Relaxed structures from a DFT study of Ta on Nb's site at the 1/2⟨111⟩ screw dislocation in Nb (Im-3m)

They can include metastable forms and reference structures, such as a clean host or a free molecule. Learned potentials proposed many of the starting structures, and made any amorphous part.

The defect in the dipole's cell (Nb404Ta), relaxed in PBEsol with the first 222 atoms held:
405
Lattice="20.0833 -20.8592 1.4861 20.0833 20.8592 -1.4861 0 0 8.5031" pbc="T T T"
Nb 20.99 17.399 -1.175
Nb 27.617 10.427 -0.593
Nb 15.645 8.146 -0.403
Nb 23.689 8.079 -0.38
Nb 15.648 12.7 -0.422
Nb 23.69 12.772 -0.394
Nb 19.711 10.424 -0.332
Nb 19.703 15.042 -0.294
Nb 34.175 3.365 -0.151
Nb 15.62 3.591 -0.241
Nb 6.013 5.881 -0.106
Nb 19.572 19.676 -0.13
Nb 10.142 3.651 0.221
Nb 36.981 -1.276 0.408
Nb 4.822 -1.022 0.353
Nb 26.309 8.07 0.441
Nb 26.31 12.783 0.428
Nb 14.277 5.873 0.534
Nb 14.278 10.423 0.451
Nb 11.457 -8.085 0.644
Nb 11.462 -3.385 0.558
Nb 18.362 8.129 0.621
Nb 22.372 10.425 0.586
Nb 18.365 12.718 0.604
Nb 22.359 15.099 0.624
Nb 8.775 1.329 0.714
Nb 36.821 3.387 0.676
Nb 4.669 3.598 0.686
Nb 18.322 17.317 0.713
Nb 7.535 -5.726 0.917
Nb 14.212 1.311 0.86
Nb 32.847 5.721 0.962
Nb 8.76 5.883 1.038
Nb 3.562 -3.392 1.203
Nb 7.447 -1.036 1.178
Nb 28.925 8.08 1.235
Nb 18.022 -15.104 1.255
Nb 12.903 8.155 1.34
Nb 14.072 -8.076 1.438
Nb 25.001 10.426 1.438
Nb 14.071 -12.788 1.451
Nb 35.56 1.017 1.526
Nb 3.401 1.272 1.47
Nb 12.898 3.611 1.486
Nb 17.011 10.423 1.508
Nb 24.991 15.132 1.475
Nb 17.003 5.857 1.586
Nb 21.045 8.102 1.573
Nb 21.047 12.747 1.558
Nb 17.01 14.989 1.551
Nb 10.149 -10.432 1.682
Nb 10.148 -5.739 1.67
Nb 10.145 -1.034 1.655
Nb 20.99 17.399 1.659
Nb 7.389 3.617 1.793
Nb 20.809 -19.681 2.008
Nb 6.207 -3.37 2.03
Nb 31.542 8.079 2.007
Nb 12.847 -1.041 2.131
Nb 20.678 -15.047 2.173
Nb 11.53 5.879 2.225
Nb 27.617 10.427 2.242
Nb 16.691 -12.777 2.273
Nb 2.158 -1.094 2.29
Nb 12.761 -5.727 2.421
Nb 38.224 1.089 2.424
Nb 6.077 1.315 2.434
Nb 15.645 8.146 2.431
Nb 15.648 12.7 2.413
Nb 23.69 12.772 2.44
Nb 12.764 -10.432 2.472
Nb 23.689 8.079 2.455
Nb 19.711 10.424 2.502
Nb 19.703 15.042 2.541
Nb 11.511 1.324 2.578
Nb 15.62 3.591 2.593
Nb 8.84 -8.084 2.707
Nb 34.175 3.365 2.683
Nb 6.013 5.881 2.729
Nb 19.572 19.676 2.705
Nb 8.831 -3.384 2.768
Nb 19.392 -17.403 3.054
Nb 10.142 3.651 3.055
Nb 15.39 -15.137 3.239
Nb 23.371 -14.994 3.162
Nb 36.981 -1.276 3.243
Nb 4.822 -1.022 3.187
Nb 15.38 -10.431 3.275
Nb 26.309 8.07 3.276
Nb 14.278 10.423 3.285
Nb 26.31 12.783 3.262
Nb 11.462 -3.385 3.392
Nb 14.277 5.873 3.369
Nb 22.372 10.425 3.42
Nb 18.365 12.718 3.439
Nb 11.457 -8.085 3.478
Nb 8.775 1.329 3.548
Nb 36.821 3.387 3.51
Nb 4.669 3.598 3.52
Nb 18.362 8.129 3.456
Nb 22.359 15.099 3.459
Nb 18.322 17.317 3.547
Nb 14.212 1.311 3.694
Nb 7.535 -5.726 3.752
Nb 32.847 5.721 3.796
Nb 8.76 5.883 3.872
Nb 22.059 -17.322 4
Nb 3.562 -3.392 4.038
Nb 7.447 -1.036 4.012
Nb 18.022 -15.104 4.089
Nb 28.925 8.08 4.069
Nb 12.903 8.155 4.175
Nb 14.071 -12.788 4.286
Nb 14.072 -8.076 4.272
Nb 3.401 1.272 4.305
Nb 12.898 3.611 4.321
Nb 17.011 10.423 4.342
Nb 25.001 10.426 4.272
Nb 24.991 15.132 4.309
Nb 35.56 1.017 4.36
Nb 17.003 5.857 4.421
Nb 21.044 8.102 4.407
Nb 21.047 12.747 4.392
Nb 17.01 14.989 4.386
Nb 10.149 -10.432 4.517
Nb 10.148 -5.739 4.504
Nb 10.145 -1.034 4.489
Nb 20.99 17.399 4.494
Nb 7.389 3.617 4.627
Nb 20.809 -19.681 4.843
Nb 31.542 8.079 4.841
Nb 6.207 -3.37 4.864
Nb 20.678 -15.047 5.007
Nb 12.847 -1.041 4.966
Nb 16.691 -12.777 5.107
Nb 2.158 -1.094 5.124
Nb 11.53 5.879 5.059
Nb 27.617 10.427 5.076
Nb 15.648 12.7 5.247
Nb 12.764 -10.432 5.306
Nb 12.761 -5.727 5.255
Nb 38.224 1.089 5.258
Nb 6.077 1.315 5.268
Nb 15.645 8.146 5.265
Nb 23.689 8.079 5.289
Nb 19.711 10.424 5.336
Nb 23.69 12.772 5.275
Nb 11.511 1.324 5.412
Nb 15.62 3.591 5.428
Nb 19.703 15.042 5.375
Nb 8.84 -8.084 5.541
Nb 34.175 3.365 5.518
Nb 19.572 19.676 5.539
Nb 8.831 -3.384 5.602
Nb 6.013 5.881 5.563
Nb 19.392 -17.404 5.888
Nb 10.142 3.651 5.89
Nb 23.371 -14.994 5.996
Nb 4.822 -1.022 6.022
Nb 15.39 -15.137 6.073
Nb 15.38 -10.431 6.11
Nb 36.981 -1.276 6.077
Nb 26.309 8.07 6.11
Nb 14.278 10.423 6.12
Nb 26.31 12.783 6.096
Nb 11.462 -3.385 6.226
Nb 14.277 5.873 6.203
Nb 11.457 -8.085 6.313
Nb 36.821 3.387 6.344
Nb 18.362 8.129 6.29
Nb 22.372 10.425 6.254
Nb 18.365 12.718 6.273
Nb 22.359 15.099 6.293
Nb 8.775 1.329 6.382
Nb 4.669 3.598 6.355
Nb 18.322 17.317 6.382
Nb 14.212 1.311 6.529
Nb 7.535 -5.726 6.586
Nb 32.847 5.721 6.63
Nb 8.76 5.883 6.706
Nb 22.059 -17.322 6.834
Nb 7.447 -1.036 6.847
Nb 18.022 -15.104 6.923
Nb 3.562 -3.392 6.872
Nb 28.925 8.08 6.903
Nb 12.903 8.155 7.009
Nb 14.071 -12.788 7.12
Nb 14.072 -8.075 7.106
Nb 3.401 1.272 7.139
Nb 25.001 10.426 7.107
Nb 24.991 15.132 7.143
Nb 35.56 1.017 7.195
Nb 12.898 3.611 7.155
Nb 21.045 8.102 7.242
Nb 17.011 10.423 7.177
Nb 21.047 12.747 7.226
Nb 17.01 14.989 7.22
Nb 10.148 -5.739 7.339
Nb 10.145 -1.034 7.324
Nb 17.003 5.857 7.255
Nb 10.149 -10.432 7.351
Nb 7.389 3.617 7.461
Nb 20.809 -19.681 7.677
Nb 6.207 -3.37 7.699
Nb 31.542 8.079 7.675
Nb 20.678 -15.047 7.841
Nb 12.847 -1.041 7.8
Nb 16.691 -12.777 7.942
Nb 11.53 5.879 7.894
Nb 2.158 -1.094 7.958
Nb 12.764 -10.432 8.14
Nb 12.761 -5.727 8.089
Nb 38.224 1.089 8.092
Nb 6.077 1.315 8.103
Nb 11.511 1.324 8.247
Nb 8.84 -8.084 8.375
Nb 8.831 -3.384 8.437
Nb 19.392 -17.403 8.723
Nb 23.371 -14.994 8.831
Nb 15.39 -15.137 8.907
Nb 15.38 -10.431 8.944
Nb 22.059 -17.322 9.669
Nb 11.527 10.426 -0.655
Nb 19.699 5.807 -0.262
Nb 23.645 3.389 -0.24
Nb 19.569 1.179 -0.067
Nb 15.474 -1.026 0.122
Nb 30.237 1.029 0.223
Nb 30.234 5.734 0.209
Nb 10.148 8.155 0.206
Nb 27.484 -3.617 0.389
Nb 26.294 3.367 0.585
Nb 32.935 1.031 0.701
Nb 22.358 5.753 0.653
Nb 31.622 -5.887 0.84
Nb 18.316 3.533 0.764
Nb 22.241 1.092 0.864
Nb 26.16 -1.322 1.01
Nb 18.139 -1.093 1.017
Nb 22.078 -3.536 1.107
Nb 18.025 -5.758 1.225
Nb 35.713 -3.602 1.192
Nb 31.605 -1.334 1.163
Nb 22.016 -12.723 1.275
Nb 18.009 -10.43 1.294
Nb 22.019 -8.136 1.259
Nb 26.1 -5.872 1.333
Nb 14.089 -3.372 1.294
Nb 28.92 3.379 1.321
Nb 12.909 12.695 1.322
Nb 26.103 -10.43 1.428
Nb 24.993 5.721 1.503
Nb 30.236 -8.16 1.672
Nb 30.238 -3.654 1.656
Nb 20.987 3.453 1.704
Nb 24.909 1.023 1.759
Nb 16.891 1.268 1.823
Nb 20.81 -1.183 1.947
Nb 31.55 3.379 1.945
Nb 34.369 -5.885 1.984
Nb 20.685 -5.809 2.139
Nb 24.761 -3.594 2.124
Nb 16.739 -3.392 2.118
Nb 28.868 -1.327 2.129
Nb 20.67 -10.429 2.211
Nb 11.526 10.426 2.179
Nb 24.733 -12.706 2.3
Nb 24.738 -8.151 2.28
Nb 16.693 -8.084 2.259
Nb 34.304 -1.321 2.279
Nb 27.621 5.722 2.293
Nb 28.855 -10.43 2.532
Nb 28.85 -5.884 2.484
Nb 27.534 1.034 2.581
Nb 23.645 3.388 2.595
Nb 19.699 5.808 2.573
Nb 19.569 1.178 2.768
Nb 32.993 -3.621 2.919
Nb 23.488 -1.269 2.896
Nb 19.396 -3.458 3.008
Nb 15.474 -1.026 2.956
Nb 30.234 5.734 3.043
Nb 10.148 8.156 3.04
Nb 19.338 -8.107 3.141
Nb 23.379 -5.864 3.128
Nb 30.236 1.029 3.058
Nb 19.334 -12.752 3.156
Nb 23.37 -10.428 3.205
Nb 15.39 -5.726 3.211
Nb 27.484 -3.617 3.225
Nb 27.474 -12.699 3.391
Nb 27.478 -8.16 3.37
Nb 26.294 3.367 3.42
Nb 32.935 1.031 3.535
Nb 22.357 5.752 3.488
Nb 18.316 3.533 3.599
Nb 31.622 -5.887 3.674
Nb 22.241 1.089 3.698
Nb 22.066 -3.537 3.947
Nb 26.169 -1.314 3.85
Nb 18.14 -1.094 3.851
Nb 35.713 -3.602 4.027
Nb 31.606 -1.334 3.997
Nb 22.016 -12.723 4.109
Nb 18.01 -10.43 4.128
Nb 22.019 -8.133 4.093
Nb 18.026 -5.757 4.059
Nb 14.089 -3.372 4.128
Nb 26.107 -5.882 4.172
Nb 28.921 3.38 4.155
Nb 12.908 12.695 4.156
Nb 26.103 -10.429 4.261
Nb 24.993 5.722 4.337
Nb 30.235 -8.16 4.505
Nb 30.237 -3.655 4.491
Nb 20.987 3.452 4.54
Nb 24.907 1.02 4.593
Nb 16.891 1.268 4.657
Nb 34.369 -5.885 4.818
Nb 20.813 -1.181 4.782
Nb 31.55 3.379 4.779
Nb 24.764 -3.596 4.947
Nb 20.67 -10.428 5.046
Nb 20.687 -5.812 4.976
Nb 16.737 -3.392 4.953
Nb 28.87 -1.33 4.965
Nb 11.527 10.426 5.014
Nb 24.733 -12.705 5.134
Nb 24.735 -8.152 5.115
Nb 16.693 -8.084 5.093
Nb 34.304 -1.32 5.113
Nb 27.621 5.721 5.127
Nb 28.853 -5.884 5.319
Nb 28.855 -10.431 5.368
Nb 27.536 1.036 5.415
Nb 23.645 3.388 5.429
Nb 19.699 5.808 5.407
Nb 19.569 1.178 5.602
Nb 23.495 -1.279 5.734
Nb 32.992 -3.621 5.754
Nb 19.395 -3.458 5.842
Nb 15.474 -1.026 5.79
Nb 30.237 1.029 5.892
Nb 30.234 5.734 5.877
Nb 10.147 8.156 5.874
Nb 19.334 -12.753 5.99
Nb 23.37 -10.429 6.039
Nb 19.337 -8.107 5.975
Nb 23.388 -5.853 5.969
Nb 15.39 -5.726 6.045
Nb 27.474 -3.619 6.065
Nb 27.474 -12.699 6.225
Nb 27.48 -8.162 6.204
Nb 26.294 3.367 6.254
Nb 22.357 5.753 6.322
Nb 32.934 1.032 6.37
Nb 18.316 3.533 6.433
Nb 31.623 -5.887 6.508
Nb 22.242 1.089 6.53
Nb 26.17 -1.312 6.685
Nb 18.14 -1.094 6.686
Nb 22.066 -3.536 6.784
Nb 31.606 -1.333 6.832
Nb 22.015 -12.723 6.943
Nb 22.02 -8.133 6.925
Nb 18.026 -5.757 6.894
Nb 35.713 -3.602 6.861
Nb 18.009 -10.43 6.962
Nb 26.111 -5.893 7.007
Nb 14.089 -3.372 6.962
Nb 28.921 3.38 6.989
Nb 12.908 12.695 6.991
Nb 26.103 -10.43 7.096
Nb 24.993 5.721 7.171
Nb 30.236 -8.161 7.341
Nb 30.237 -3.656 7.324
Nb 24.908 1.024 7.426
Nb 20.987 3.454 7.373
Nb 16.891 1.268 7.492
Nb 20.809 -1.18 7.615
Nb 31.55 3.38 7.614
Nb 34.369 -5.885 7.653
Nb 20.685 -5.812 7.809
Ta 24.765 -3.593 7.787
Nb 16.738 -3.392 7.787
Nb 28.871 -1.328 7.8
Nb 20.67 -10.43 7.88
Nb 24.737 -8.156 7.95
Nb 16.693 -8.084 7.927
Nb 34.305 -1.321 7.947
Nb 24.733 -12.706 7.969
Nb 27.622 5.722 7.961
Nb 28.856 -10.431 8.202
Nb 28.853 -5.886 8.154
Nb 27.535 1.035 8.252
Nb 32.992 -3.621 8.588
Nb 23.482 -1.258 8.563
Nb 19.398 -3.458 8.678
Nb 19.334 -12.753 8.824
Nb 19.338 -8.107 8.81
Nb 23.378 -5.868 8.797
Nb 23.37 -10.429 8.873
Nb 15.389 -5.726 8.88
Nb 27.478 -8.16 9.042
Nb 27.474 -12.699 9.059

The defect in the dipole's cell (Nb404Ta), relaxed in PBEsol with the first 222 atoms held:
405
Lattice="20.0833 -20.8592 1.4861 20.0833 20.8592 -1.4861 0 0 8.5031" pbc="T T T"
Nb 20.99 17.399 -1.175
Nb 27.617 10.427 -0.593
Nb 15.645 8.146 -0.403
Nb 15.648 12.7 -0.422
Nb 23.69 12.772 -0.394
Nb 19.711 10.424 -0.332
Nb 19.703 15.042 -0.294
Nb 15.62 3.591 -0.241
Nb 6.013 5.881 -0.106
Nb 19.572 19.676 -0.13
Nb 10.142 3.651 0.221
Nb 10.147 8.156 0.206
Nb 4.822 -1.022 0.353
Nb 26.31 12.783 0.428
Nb 14.277 5.873 0.534
Nb 14.278 10.423 0.451
Nb 11.457 -8.085 0.644
Nb 11.462 -3.385 0.558
Nb 18.362 8.129 0.621
Nb 22.372 10.425 0.586
Nb 18.365 12.718 0.604
Nb 22.359 15.099 0.624
Nb 8.775 1.329 0.714
Nb 36.821 3.387 0.676
Nb 4.669 3.598 0.686
Nb 18.322 17.317 0.713
Nb 7.535 -5.726 0.917
Nb 14.212 1.311 0.86
Nb 8.76 5.883 1.038
Nb 3.562 -3.392 1.203
Nb 7.447 -1.036 1.178
Nb 18.022 -15.104 1.255
Nb 22.016 -12.722 1.275
Nb 18.009 -10.43 1.293
Nb 14.088 -3.372 1.294
Nb 12.903 8.155 1.34
Nb 14.072 -8.076 1.438
Nb 25.001 10.426 1.438
Nb 14.071 -12.788 1.451
Nb 3.401 1.272 1.47
Nb 12.898 3.611 1.486
Nb 17.011 10.423 1.508
Nb 24.991 15.132 1.475
Nb 17.003 5.857 1.586
Nb 21.047 12.747 1.558
Nb 17.01 14.989 1.551
Nb 10.149 -10.432 1.682
Nb 10.148 -5.739 1.67
Nb 10.145 -1.034 1.655
Nb 20.99 17.399 1.659
Nb 7.389 3.617 1.793
Nb 20.809 -19.681 2.008
Nb 6.207 -3.37 2.03
Nb 12.847 -1.041 2.131
Nb 20.678 -15.047 2.173
Nb 11.53 5.879 2.225
Nb 27.617 10.427 2.242
Nb 16.691 -12.777 2.273
Nb 24.733 -12.705 2.3
Nb 16.692 -8.084 2.259
Nb 2.158 -1.094 2.29
Nb 12.761 -5.727 2.421
Nb 38.224 1.089 2.424
Nb 6.077 1.315 2.434
Nb 15.645 8.146 2.431
Nb 15.648 12.7 2.413
Nb 23.69 12.772 2.44
Nb 12.764 -10.432 2.472
Nb 19.711 10.424 2.502
Nb 19.703 15.042 2.541
Nb 11.511 1.324 2.578
Nb 15.62 3.591 2.593
Nb 8.84 -8.084 2.707
Nb 6.013 5.881 2.729
Nb 19.572 19.676 2.705
Nb 8.831 -3.384 2.768
Nb 10.147 8.156 3.04
Nb 19.392 -17.403 3.054
Nb 10.142 3.651 3.055
Nb 15.39 -15.137 3.239
Nb 23.371 -14.994 3.162
Nb 19.334 -12.752 3.156
Nb 15.388 -5.726 3.211
Nb 4.822 -1.022 3.187
Nb 15.38 -10.431 3.275
Nb 14.278 10.423 3.285
Nb 26.31 12.783 3.262
Nb 27.473 -12.699 3.39
Nb 11.462 -3.385 3.392
Nb 14.277 5.873 3.369
Nb 22.372 10.425 3.42
Nb 18.365 12.718 3.439
Nb 11.457 -8.085 3.478
Nb 8.775 1.329 3.548
Nb 36.821 3.387 3.51
Nb 4.669 3.598 3.52
Nb 18.362 8.129 3.456
Nb 22.359 15.099 3.459
Nb 18.322 17.317 3.547
Nb 14.212 1.311 3.694
Nb 7.535 -5.726 3.752
Nb 8.76 5.883 3.872
Nb 22.059 -17.322 4
Nb 3.562 -3.392 4.038
Nb 7.447 -1.036 4.012
Nb 18.022 -15.104 4.089
Nb 22.016 -12.722 4.109
Nb 18.009 -10.43 4.128
Nb 14.088 -3.372 4.128
Nb 12.903 8.155 4.175
Nb 14.071 -12.788 4.286
Nb 14.072 -8.076 4.272
Nb 3.401 1.272 4.305
Nb 12.898 3.611 4.321
Nb 17.011 10.423 4.342
Nb 25.001 10.426 4.272
Nb 24.991 15.132 4.309
Nb 17.003 5.857 4.421
Nb 21.047 12.747 4.392
Nb 17.01 14.989 4.386
Nb 10.149 -10.432 4.517
Nb 10.148 -5.739 4.504
Nb 10.145 -1.034 4.489
Nb 20.99 17.399 4.494
Nb 7.389 3.617 4.627
Nb 20.809 -19.681 4.843
Nb 6.207 -3.37 4.864
Nb 20.678 -15.047 5.007
Nb 12.847 -1.041 4.966
Nb 16.691 -12.777 5.107
Nb 24.733 -12.705 5.135
Nb 16.692 -8.084 5.093
Nb 2.158 -1.094 5.124
Nb 11.53 5.879 5.059
Nb 27.617 10.427 5.076
Nb 15.648 12.7 5.247
Nb 12.764 -10.432 5.306
Nb 12.761 -5.727 5.255
Nb 38.224 1.089 5.258
Nb 6.077 1.315 5.268
Nb 15.645 8.146 5.265
Nb 19.711 10.424 5.336
Nb 23.69 12.772 5.275
Nb 11.511 1.324 5.412
Nb 15.62 3.591 5.428
Nb 19.703 15.042 5.375
Nb 8.84 -8.084 5.541
Nb 19.572 19.676 5.539
Nb 8.831 -3.384 5.602
Nb 6.013 5.881 5.563
Nb 19.392 -17.404 5.888
Nb 10.142 3.651 5.89
Nb 10.147 8.156 5.874
Nb 23.371 -14.994 5.996
Nb 19.334 -12.752 5.99
Nb 15.388 -5.726 6.045
Nb 4.822 -1.022 6.022
Nb 15.39 -15.137 6.073
Nb 15.38 -10.431 6.11
Nb 14.278 10.423 6.12
Nb 26.31 12.783 6.096
Nb 27.473 -12.699 6.225
Nb 11.462 -3.385 6.226
Nb 14.277 5.873 6.203
Nb 11.457 -8.085 6.313
Nb 36.821 3.387 6.344
Nb 18.362 8.129 6.29
Nb 22.372 10.425 6.254
Nb 18.365 12.718 6.273
Nb 22.359 15.099 6.293
Nb 8.775 1.329 6.382
Nb 4.669 3.598 6.355
Nb 18.322 17.317 6.382
Nb 14.212 1.311 6.529
Nb 7.535 -5.726 6.586
Nb 8.76 5.883 6.706
Nb 22.059 -17.322 6.834
Nb 7.447 -1.036 6.847
Nb 18.022 -15.104 6.923
Nb 22.016 -12.722 6.943
Nb 3.562 -3.392 6.872
Nb 18.009 -10.43 6.962
Nb 14.088 -3.372 6.962
Nb 12.903 8.155 7.009
Nb 14.071 -12.788 7.12
Nb 14.072 -8.075 7.106
Nb 3.401 1.272 7.139
Nb 25.001 10.426 7.107
Nb 24.991 15.132 7.143
Nb 12.898 3.611 7.155
Nb 17.011 10.423 7.177
Nb 21.047 12.747 7.226
Nb 17.01 14.989 7.22
Nb 10.148 -5.739 7.339
Nb 10.145 -1.034 7.324
Nb 17.003 5.857 7.255
Nb 10.149 -10.432 7.351
Nb 7.389 3.617 7.461
Nb 20.809 -19.681 7.677
Nb 6.207 -3.37 7.699
Nb 20.678 -15.047 7.841
Nb 12.847 -1.041 7.8
Nb 16.691 -12.777 7.942
Nb 16.692 -8.084 7.927
Nb 11.53 5.879 7.894
Nb 24.733 -12.705 7.969
Nb 2.158 -1.094 7.958
Nb 12.764 -10.432 8.14
Nb 12.761 -5.727 8.089
Nb 38.224 1.089 8.092
Nb 6.077 1.315 8.103
Nb 11.511 1.324 8.247
Nb 8.84 -8.084 8.375
Nb 8.831 -3.384 8.437
Nb 19.392 -17.403 8.723
Nb 23.371 -14.994 8.831
Nb 19.334 -12.752 8.824
Nb 15.39 -15.137 8.907
Nb 15.38 -10.431 8.944
Nb 15.388 -5.726 8.88
Nb 27.473 -12.699 9.059
Nb 22.059 -17.322 9.669
Nb 11.526 10.426 -0.655
Nb 23.689 8.08 -0.38
Nb 19.699 5.808 -0.262
Nb 23.644 3.388 -0.242
Nb 34.175 3.365 -0.151
Nb 19.569 1.178 -0.068
Nb 15.474 -1.026 0.121
Nb 30.237 1.028 0.222
Nb 30.234 5.733 0.209
Nb 27.493 -3.631 0.39
Nb 36.981 -1.276 0.408
Nb 26.31 8.071 0.442
Nb 26.293 3.369 0.586
Nb 32.935 1.032 0.702
Nb 22.357 5.754 0.654
Nb 31.624 -5.888 0.841
Nb 18.316 3.533 0.764
Nb 22.238 1.092 0.861
Ta 26.173 -1.31 1.018
Nb 18.139 -1.094 1.016
Nb 32.846 5.721 0.962
Nb 22.067 -3.536 1.113
Nb 18.025 -5.757 1.225
Nb 35.714 -3.602 1.192
Nb 31.607 -1.334 1.164
Nb 28.925 8.08 1.235
Nb 22.019 -8.133 1.258
Nb 26.106 -5.881 1.343
Nb 28.919 3.377 1.322
Nb 12.909 12.694 1.322
Nb 26.103 -10.428 1.427
Nb 35.56 1.018 1.526
Nb 24.993 5.723 1.502
Nb 21.045 8.103 1.573
Nb 30.235 -8.161 1.673
Nb 30.243 -3.658 1.657
Nb 20.985 3.454 1.704
Nb 24.899 1.036 1.76
Nb 16.891 1.268 1.823
Nb 20.813 -1.182 1.946
Nb 31.549 3.378 1.945
Nb 34.369 -5.885 1.984
Nb 31.542 8.079 2.007
Nb 20.684 -5.811 2.14
Nb 24.765 -3.594 2.118
Nb 16.737 -3.392 2.118
Nb 28.875 -1.335 2.146
Nb 20.67 -10.429 2.211
Nb 11.527 10.425 2.179
Nb 24.736 -8.151 2.282
Nb 34.305 -1.319 2.279
Nb 27.621 5.722 2.293
Nb 28.855 -10.431 2.534
Nb 28.852 -5.885 2.489
Nb 23.689 8.08 2.454
Nb 27.526 1.027 2.574
Nb 23.643 3.391 2.596
Nb 19.699 5.808 2.573
Nb 34.175 3.365 2.683
Nb 19.569 1.178 2.767
Nb 32.994 -3.621 2.92
Nb 23.501 -1.268 2.881
Nb 19.395 -3.458 3.007
Nb 15.473 -1.026 2.956
Nb 30.234 5.732 3.043
Nb 19.337 -8.107 3.14
Nb 23.379 -5.861 3.127
Nb 30.234 1.028 3.056
Nb 23.37 -10.427 3.205
Nb 27.482 -3.613 3.22
Nb 36.981 -1.276 3.243
Nb 26.31 8.071 3.276
Nb 27.478 -8.161 3.372
Nb 26.294 3.368 3.421
Nb 32.934 1.032 3.536
Nb 22.357 5.754 3.488
Nb 18.316 3.533 3.599
Nb 31.623 -5.888 3.676
Nb 22.241 1.088 3.696
Nb 18.14 -1.094 3.85
Nb 32.846 5.72 3.796
Nb 22.067 -3.534 3.945
Nb 26.171 -1.314 3.857
Nb 35.713 -3.602 4.027
Nb 31.608 -1.333 3.998
Nb 22.019 -8.134 4.092
Nb 18.024 -5.757 4.059
Nb 28.925 8.079 4.069
Nb 26.105 -5.877 4.176
Nb 28.919 3.377 4.154
Nb 12.908 12.695 4.157
Nb 26.103 -10.429 4.262
Nb 24.993 5.723 4.338
Nb 35.559 1.018 4.361
Nb 21.045 8.103 4.407
Nb 30.234 -8.16 4.507
Nb 30.239 -3.655 4.489
Nb 20.986 3.453 4.539
Nb 24.905 1.025 4.596
Nb 16.892 1.268 4.657
Nb 34.37 -5.885 4.819
Nb 20.812 -1.183 4.778
Nb 31.549 3.378 4.78
Nb 31.542 8.078 4.841
Nb 20.67 -10.429 5.046
Nb 20.684 -5.811 4.975
Nb 24.762 -3.595 4.954
Nb 16.737 -3.392 4.953
Nb 28.873 -1.333 4.979
Nb 11.527 10.426 5.013
Nb 24.736 -8.15 5.116
Nb 34.305 -1.319 5.113
Nb 27.621 5.721 5.127
Nb 28.852 -5.885 5.32
Nb 23.689 8.08 5.289
Nb 28.855 -10.43 5.368
Nb 27.533 1.036 5.413
Nb 23.644 3.388 5.43
Nb 19.699 5.807 5.407
Nb 34.175 3.365 5.518
Nb 19.569 1.177 5.6
Nb 23.488 -1.271 5.72
Nb 32.994 -3.62 5.754
Nb 19.395 -3.457 5.841
Nb 15.473 -1.026 5.79
Nb 30.236 1.027 5.891
Nb 30.234 5.733 5.878
Nb 23.37 -10.427 6.039
Nb 19.337 -8.107 5.975
Nb 23.379 -5.859 5.961
Nb 27.486 -3.621 6.056
Nb 36.981 -1.276 6.077
Nb 26.31 8.072 6.11
Nb 27.478 -8.16 6.206
Nb 26.292 3.366 6.256
Nb 22.357 5.753 6.323
Nb 32.934 1.031 6.37
Nb 18.315 3.533 6.433
Nb 31.623 -5.887 6.509
Nb 22.242 1.09 6.531
Nb 32.846 5.72 6.63
Nb 26.169 -1.317 6.68
Nb 18.139 -1.094 6.685
Nb 22.068 -3.538 6.783
Nb 31.606 -1.333 6.834
Nb 22.019 -8.132 6.927
Nb 18.024 -5.757 6.893
Nb 35.714 -3.602 6.861
Nb 28.925 8.079 6.903
Nb 26.103 -5.878 7.011
Nb 28.919 3.378 6.989
Nb 12.909 12.694 6.991
Nb 26.103 -10.428 7.096
Nb 35.559 1.018 7.195
Nb 24.993 5.723 7.171
Nb 21.045 8.103 7.241
Nb 30.235 -8.161 7.342
Nb 30.242 -3.653 7.324
Nb 24.91 1.015 7.433
Nb 20.985 3.454 7.373
Nb 16.891 1.268 7.491
Nb 20.81 -1.183 7.612
Nb 31.549 3.378 7.614
Nb 34.37 -5.885 7.653
Nb 31.541 8.078 7.675
Nb 20.683 -5.811 7.809
Nb 24.77 -3.584 7.795
Nb 16.737 -3.392 7.787
Nb 28.861 -1.336 7.819
Nb 20.67 -10.429 7.88
Nb 34.305 -1.319 7.948
Nb 24.736 -8.151 7.95
Nb 27.621 5.722 7.962
Nb 28.855 -10.431 8.202
Nb 28.854 -5.887 8.154
Nb 27.533 1.035 8.248
Nb 32.995 -3.621 8.588
Nb 23.486 -1.268 8.556
Nb 19.395 -3.457 8.676
Nb 19.337 -8.107 8.809
Nb 23.38 -5.858 8.794
Nb 23.37 -10.427 8.874
Nb 27.478 -8.162 9.041
